Relaxed point defects in Nb9VO25 (I-4)

Each is one defect in a periodic cell, named by the atoms that it adds and removes. Nearby atoms may have rearranged, and its site needn't be the most stable one. Unless it was free, the lattice is the bulk crystal's, which may come from another functional.

One interstitial Cu atom (CuNb18O50V2, net moment 0.5 μB), relaxed in r2SCAN with the lattice free:
71
Lattice="0.004 0.0018 7.6689 7.8779 -7.9146 1.9195 15.8018 0.0424 19.1805" pbc="T T T"
O 5.134 -4.457 1.986
Nb 3.466 -1.681 3.826
O 1.836 -0.829 3.852
O 5.146 -4.457 5.709
Nb 6.101 -2.683 5.707
O 8.688 -6.112 5.767
O 3.985 -1.765 5.753
O 5.585 -2.514 7.662
Nb 3.475 -1.63 7.659
O 1.844 -0.805 7.658
Nb 6.104 -2.685 9.543
O 12.341 -7.722 9.605
O 8.661 -6.107 9.603
O 11.3 -5.166 9.553
Nb 9.561 -4.498 9.58
O 7.697 -3.49 9.554
O 3.978 -1.761 9.582
O 6.784 -0.839 9.603
O 8.783 -1.118 11.446
O 13.28 -5.566 11.498
O 9.653 -3.966 11.503
O 5.594 -2.462 11.497
Nb 10.635 -1.919 11.531
V 15.819 -7.864 12.447
O 12.316 -7.712 13.441
O 14.936 -6.723 13.352
Nb 13.024 -6.065 13.449
O 11.312 -5.126 13.4
Nb 9.547 -4.504 13.417
O 14.012 -3.947 13.412
O 7.718 -3.462 13.39
O 10.405 -2.347 13.413
O 6.768 -0.83 13.468
O 13.303 -5.57 15.332
O 16.001 -4.385 15.31
O 9.653 -3.963 15.319
Nb 14.128 -3.459 15.337
O 12.361 -2.804 15.341
O 8.797 -1.13 15.288
O 16.975 -6.991 15.395
Nb 10.645 -1.92 15.365
O 11.388 -0.208 15.384
V 15.819 -7.87 16.303
O 14.946 -6.723 17.225
O 14.028 -3.973 17.248
O 10.317 -2.467 17.248
Nb 13.051 -6.059 17.288
O 18.154 -5.355 17.272
Cu 11.256 -0.043 17.257
Nb 17.658 -5.033 19.149
O 12.359 -2.794 19.113
O 11.378 -0.209 19.138
O 17.049 -7.008 19.242
O 19.795 -6.031 19.181
O 15.989 -4.396 19.151
Nb 14.125 -3.44 19.17
O 14.964 -1.816 19.184
Nb 15.795 0.025 19.329
O 21.848 -7.062 21.132
Nb 20.285 -6.108 21.141
O 18.16 -5.351 21.096
O 15.803 -0.01 21.134
O 19.721 -6.12 23.017
Nb 17.647 -5.101 22.984
O 18.616 -3.391 23.034
O 14.962 -1.817 23.033
Nb 15.804 -0.009 23.162
O 21.865 -7.052 24.919
Nb 20.297 -6.113 24.887
O 15.771 0.01 24.967
O 18.6 -3.363 26.865
